Relaxed structures: SbI3 on HfS2

In the stack, the two sheets are strained by up to about 3% to share a cell.

The stack (Hf13I18S26Sb6), relaxed in r2SCAN+rVV10:
63
Lattice="12.9854 0 0 -6.4927 11.2457 0 0 0 23.9736" pbc="T T F"
S 7.49 0.289 6.987
S 3.996 1.152 6.99
S 0.502 2.019 6.984
S 9.989 2.885 6.987
S 6.493 3.749 6.99
S 2.998 4.614 6.988
S -0.497 5.481 6.988
S 8.99 6.345 6.988
S 5.494 7.208 6.99
S 1.994 8.075 6.988
S -1.498 8.936 6.989
S -4.993 9.801 6.985
S 4.493 10.669 6.983
Hf 0 -0.001 8.428
Hf 9.489 0.866 8.434
Hf 5.993 1.73 8.44
Hf 2.497 2.595 8.437
Hf -0.996 3.462 8.434
Hf 8.491 4.326 8.439
Hf 4.994 5.19 8.441
Hf 1.499 6.056 8.44
Hf -1.998 6.919 8.442
Hf 7.492 7.785 8.439
Hf 3.993 8.651 8.435
Hf 0.498 9.517 8.441
Hf -2.996 10.378 8.439
S 1.995 0.571 9.881
S 11.491 1.442 9.871
S 7.996 2.31 9.89
S 4.495 3.168 9.895
S 1.003 4.034 9.885
S -2.493 4.899 9.887
S 6.989 5.769 9.896
S 3.495 6.635 9.89
S 0 7.497 9.898
S -3.499 8.359 9.891
S 5.988 9.23 9.878
S 2.495 10.098 9.884
S -1.001 10.957 9.893
I 6.8 1.352 13.423
I 2.533 1.461 13.429
I 11.068 1.451 13.441
I 0.302 5.11 13.431
I 4.584 5.198 13.424
I 9.018 5.203 13.427
I 6.814 8.847 13.432
I 2.533 8.938 13.431
I -1.906 8.953 13.422
Sb 4.643 0.168 15.195
Sb 8.967 0.172 15.2
Sb -1.854 3.925 15.199
Sb 2.477 3.916 15.195
Sb -4.022 7.668 15.196
Sb 4.635 7.663 15.197
I 4.581 2.638 16.962
I 9.022 2.634 16.963
I 0.31 2.735 16.961
I -1.909 6.382 16.964
I 2.533 6.387 16.963
I 6.805 6.483 16.963
I -3.962 10.133 16.963
I 4.581 10.134 16.962
I 0.308 10.232 16.963
